Relaxed structures: P63/mmc Tm(0001) on P63mc AlN(10-10)

11 cells of Tm(0001) on 8 of AlN(10-10), with [1-100] along [1-210]; the film is strained by +1.9% and +0.9% in the plane and −1.1% along its normal. The learned potential PET-MAD placed the film on the substrate, for up to three pairs of terminations. DFT then relaxed up to 6 Å on each side of the interface, with the rest of the substrate held and the rest of the film rigid, and the same atoms of each slab alone.

The interface (Al112N112Tm55), relaxed in r2SCAN+rVV10:
279
Lattice="-6.2031 0 0 -3.1016 -19.8872 0 0 0 44.8" pbc="T T F"
N -6.205 -16.799 7.091
N -3.103 -16.799 7.091
N -6.205 -11.828 7.091
N -3.103 -11.828 7.091
N -6.205 -6.856 7.091
N -3.103 -6.856 7.091
N -6.205 -1.884 7.091
N -3.103 -1.884 7.091
Al -6.206 -15.049 7.287
Al -3.104 -15.049 7.287
Al -6.206 -10.077 7.287
Al -3.104 -10.077 7.287
Al -6.206 -5.106 7.287
Al -3.104 -5.106 7.287
Al -6.206 -0.134 7.287
Al -3.104 -0.134 7.287
N -7.757 -19.283 7.92
N -4.655 -19.283 7.92
Al -7.755 -17.383 7.857
Al -4.653 -17.383 7.857
N -7.757 -14.311 7.92
N -4.655 -14.311 7.92
Al -7.755 -12.411 7.857
Al -4.653 -12.411 7.857
N -4.655 -9.339 7.92
N -1.553 -9.339 7.92
Al -4.653 -7.439 7.857
Al -1.552 -7.439 7.857
N -4.655 -4.367 7.92
N -1.553 -4.367 7.92
Al -4.653 -2.468 7.857
Al -1.552 -2.468 7.857
N -7.755 -16.822 9.73
N -4.654 -16.822 9.73
N -7.755 -11.851 9.73
N -4.654 -11.851 9.73
N -4.654 -6.879 9.73
N -1.552 -6.879 9.73
N -4.654 -1.907 9.73
N -1.552 -1.907 9.73
Al -7.755 -14.938 9.766
Al -4.654 -14.938 9.766
Al -7.755 -9.966 9.766
Al -4.654 -9.966 9.766
Al -4.654 -4.994 9.766
Al -1.552 -4.994 9.766
Al -4.654 -0.023 9.766
Al -1.552 -0.023 9.766
N -6.205 -19.301 10.617
N -3.103 -19.301 10.617
Al -6.204 -17.398 10.613
Al -3.103 -17.398 10.613
N -6.205 -14.329 10.617
N -3.103 -14.329 10.617
Al -6.204 -12.426 10.613
Al -3.103 -12.426 10.613
N -6.205 -9.357 10.617
N -3.103 -9.357 10.617
Al -6.204 -7.454 10.613
Al -3.103 -7.454 10.613
N -6.205 -4.386 10.617
N -3.103 -4.386 10.617
Al -6.204 -2.482 10.613
Al -3.103 -2.482 10.613
N -6.203 -16.821 12.411
N -3.102 -16.821 12.411
Al -6.203 -14.924 12.411
Al -3.102 -14.924 12.411
N -6.203 -11.849 12.411
N -3.102 -11.849 12.411
Al -6.203 -9.952 12.411
Al -3.102 -9.952 12.411
N -6.203 -6.878 12.411
N -3.102 -6.878 12.411
Al -6.203 -4.98 12.411
Al -3.102 -4.98 12.411
N -6.203 -1.906 12.411
N -3.102 -1.906 12.411
Al -6.203 -0.008 12.411
Al -3.102 -0.008 12.411
N -7.754 -19.307 13.306
N -4.652 -19.307 13.306
Al -7.754 -17.41 13.306
Al -4.652 -17.41 13.306
N -7.754 -14.335 13.306
N -4.652 -14.335 13.306
Al -7.754 -12.438 13.306
Al -4.652 -12.438 13.306
N -4.652 -9.364 13.306
N -1.551 -9.364 13.306
Al -4.652 -7.466 13.306
Al -1.551 -7.466 13.306
N -4.652 -4.392 13.306
N -1.551 -4.392 13.306
Al -4.652 -2.494 13.306
Al -1.551 -2.494 13.306
N -7.754 -16.821 15.097
N -4.652 -16.821 15.097
Al -7.754 -14.924 15.097
Al -4.652 -14.924 15.097
N -7.754 -11.849 15.097
N -4.652 -11.849 15.097
Al -7.754 -9.952 15.097
Al -4.652 -9.952 15.097
N -4.652 -6.878 15.097
N -1.551 -6.878 15.097
Al -4.652 -4.98 15.097
Al -1.551 -4.98 15.097
N -4.652 -1.906 15.097
N -1.551 -1.906 15.097
Al -4.652 -0.008 15.097
Al -1.551 -0.008 15.097
N -6.203 -19.307 15.992
N -3.102 -19.307 15.992
Al -6.203 -17.41 15.992
Al -3.102 -17.41 15.992
N -6.203 -14.335 15.992
N -3.102 -14.335 15.992
Al -6.203 -12.438 15.992
Al -3.102 -12.438 15.992
N -6.203 -9.364 15.992
N -3.102 -9.364 15.992
Al -6.203 -7.466 15.992
Al -3.102 -7.466 15.992
N -6.203 -4.392 15.992
N -3.102 -4.392 15.992
Al -6.203 -2.494 15.992
Al -3.102 -2.494 15.992
N -6.203 -16.821 17.783
N -3.102 -16.821 17.783
Al -6.203 -14.924 17.783
Al -3.102 -14.924 17.783
N -6.203 -11.849 17.783
N -3.102 -11.849 17.783
Al -6.203 -9.952 17.783
Al -3.102 -9.952 17.783
N -6.203 -6.878 17.783
N -3.102 -6.878 17.783
Al -6.203 -4.98 17.783
Al -3.102 -4.98 17.783
N -6.203 -1.906 17.783
N -3.102 -1.906 17.783
Al -6.203 -0.008 17.783
Al -3.102 -0.008 17.783
N -7.754 -19.307 18.678
N -4.652 -19.307 18.678
Al -7.754 -17.41 18.678
Al -4.652 -17.41 18.678
N -7.754 -14.335 18.678
N -4.652 -14.335 18.678
Al -7.754 -12.438 18.678
Al -4.652 -12.438 18.678
N -4.652 -9.364 18.678
N -1.551 -9.364 18.678
Al -4.652 -7.466 18.678
Al -1.551 -7.466 18.678
N -4.652 -4.392 18.678
N -1.551 -4.392 18.678
Al -4.652 -2.494 18.678
Al -1.551 -2.494 18.678
N -7.754 -16.821 20.468
N -4.651 -16.821 20.47
Al -7.761 -14.928 20.474
Al -4.643 -14.928 20.474
N -7.757 -11.85 20.476
N -4.647 -11.849 20.475
Al -7.749 -9.95 20.481
Al -4.657 -9.95 20.482
N -4.658 -6.882 20.471
N -1.544 -6.88 20.469
Al -4.651 -4.985 20.476
Al -1.553 -4.984 20.476
N -4.647 -1.912 20.456
N -1.556 -1.912 20.457
Al -4.658 -0.016 20.46
Al -1.544 -0.016 20.459
N -6.202 -19.279 21.305
Al -3.1 -17.457 21.34
Al -6.202 -2.477 21.349
Al -3.102 -2.529 21.337
N -3.102 -19.346 21.371
Al -6.204 -17.388 21.384
N -6.201 -14.346 21.363
N -3.1 -14.333 21.393
Al -6.201 -12.452 21.356
Al -3.101 -12.43 21.4
N -6.204 -9.368 21.412
N -3.101 -9.35 21.369
Al -6.204 -7.46 21.387
Al -3.099 -7.454 21.362
N -6.204 -4.37 21.354
N -3.102 -4.421 21.398
Al -3.1 -0.025 23.034
N -3.096 -16.905 23.108
N -6.198 -11.909 23.147
Al -6.208 -4.883 23.145
N -6.202 -1.923 23.141
N -3.102 -1.913 23.082
N -6.205 -16.805 23.216
Al -3.097 -15.027 23.158
Al -6.199 -14.903 23.158
N -3.099 -11.806 23.201
Al -6.205 -10.016 23.209
Al -3.102 -9.893 23.161
N -3.096 -6.89 23.156
N -6.203 -6.803 23.16
Al -3.103 -4.99 23.234
Al -6.202 -0.026 23.218
N -7.697 -19.402 24.05
N -4.705 -19.383 24.063
Al -7.776 -17.509 24.093
Al -4.629 -17.486 24.067
N -7.766 -14.422 24.136
N -4.631 -14.416 24.139
Al -7.739 -12.492 24.098
Al -4.658 -12.489 24.109
Al -4.651 -7.449 24.08
Al -1.544 -7.447 24.095
Al -4.641 -2.43 24.072
Al -1.56 -2.432 24.059
N -4.663 -9.392 24.159
N -1.54 -9.389 24.171
N -4.654 -4.382 24.18
N -1.554 -4.385 24.18
Tm -3.099 -0.091 25.847
Tm -6.134 -5.459 25.945
Tm -6.206 -15.813 25.96
Tm -3.082 -14.278 26.017
Tm -3.05 -10.665 25.961
Tm -6.158 -8.992 26.074
Tm -3.055 -3.758 26.141
Tm -3.171 -17.915 26.659
Tm -6.255 -1.72 26.658
Tm -6.25 -12.398 26.788
Tm -3.138 -7.175 26.758
Tm -7.176 -18.019 29.004
Tm -4.2 -16.068 29.089
Tm -7.289 -14.433 29.081
Tm -4.076 -12.558 29.116
Tm -7.354 -10.65 29.119
Tm -4.215 -9.052 29.099
Tm -7.189 -7.138 29.122
Tm -4.221 -5.3 29.096
Tm -1.077 -3.632 29.092
Tm -4.103 -1.713 29.087
Tm -4.193 -19.811 29.153
Tm -6.248 -19.799 31.8
Tm -3.147 -17.991 31.8
Tm -6.248 -16.183 31.8
Tm -3.147 -14.376 31.8
Tm -6.248 -12.568 31.8
Tm -3.147 -10.76 31.8
Tm -6.248 -8.952 31.8
Tm -3.147 -7.144 31.8
Tm -6.248 -5.336 31.8
Tm -3.147 -3.528 31.8
Tm -6.248 -1.72 31.8
Tm -4.166 -19.802 34.666
Tm -7.268 -17.994 34.666
Tm -4.166 -16.186 34.666
Tm -7.268 -14.378 34.666
Tm -4.166 -12.57 34.666
Tm -7.268 -10.762 34.666
Tm -4.166 -8.954 34.666
Tm -7.267 -7.146 34.666
Tm -4.166 -5.338 34.666
Tm -1.064 -3.53 34.666
Tm -4.166 -1.723 34.666
Tm -6.248 -19.814 37.421
Tm -3.146 -18.006 37.421
Tm -6.248 -16.198 37.421
Tm -3.146 -14.39 37.421
Tm -6.248 -12.582 37.421
Tm -3.146 -10.774 37.421
Tm -6.248 -8.966 37.421
Tm -3.146 -7.159 37.421
Tm -6.248 -5.351 37.421
Tm -3.146 -3.543 37.421
Tm -6.248 -1.735 37.421

The strained slab of P63/mmc Tm(0001) alone (Tm55), relaxed in r2SCAN+rVV10:
55
Lattice="-6.2031 0 0 -3.1016 -19.8872 0 0 0 25.6" pbc="T T F"
Tm -3.043 -18.138 7.405
Tm -6.145 -16.33 7.407
Tm -3.043 -14.522 7.409
Tm -6.145 -12.714 7.406
Tm -3.044 -10.907 7.405
Tm -6.145 -9.099 7.407
Tm -3.043 -7.291 7.408
Tm -6.145 -5.482 7.408
Tm -3.043 -3.674 7.404
Tm -6.145 -1.867 7.408
Tm -3.044 -0.059 7.407
Tm -7.173 -18.138 10.077
Tm -4.071 -16.33 10.077
Tm -7.172 -14.522 10.077
Tm -4.071 -12.714 10.077
Tm -7.173 -10.906 10.077
Tm -4.071 -9.098 10.077
Tm -7.173 -7.29 10.078
Tm -4.071 -5.482 10.077
Tm -0.97 -3.674 10.077
Tm -4.071 -1.867 10.077
Tm -0.97 -0.058 10.077
Tm -3.05 -18.137 12.814
Tm -6.151 -16.329 12.814
Tm -3.05 -14.521 12.814
Tm -6.151 -12.713 12.814
Tm -3.05 -10.905 12.814
Tm -6.151 -9.097 12.814
Tm -3.05 -7.289 12.814
Tm -6.151 -5.481 12.814
Tm -3.05 -3.673 12.814
Tm -6.151 -1.865 12.814
Tm -3.05 -0.057 12.814
Tm -7.17 -18.139 15.68
Tm -4.069 -16.331 15.68
Tm -7.171 -14.523 15.68
Tm -4.069 -12.715 15.68
Tm -7.171 -10.907 15.68
Tm -4.069 -9.1 15.68
Tm -7.17 -7.292 15.68
Tm -4.069 -5.484 15.68
Tm -0.967 -3.676 15.68
Tm -4.069 -1.868 15.68
Tm -0.967 -0.06 15.68
Tm -3.049 -18.151 18.435
Tm -6.151 -16.343 18.435
Tm -3.049 -14.535 18.435
Tm -6.151 -12.727 18.435
Tm -3.049 -10.92 18.435
Tm -6.151 -9.112 18.435
Tm -3.049 -7.304 18.435
Tm -6.151 -5.496 18.435
Tm -3.049 -3.688 18.435
Tm -6.151 -1.88 18.435
Tm -3.049 -0.072 18.435
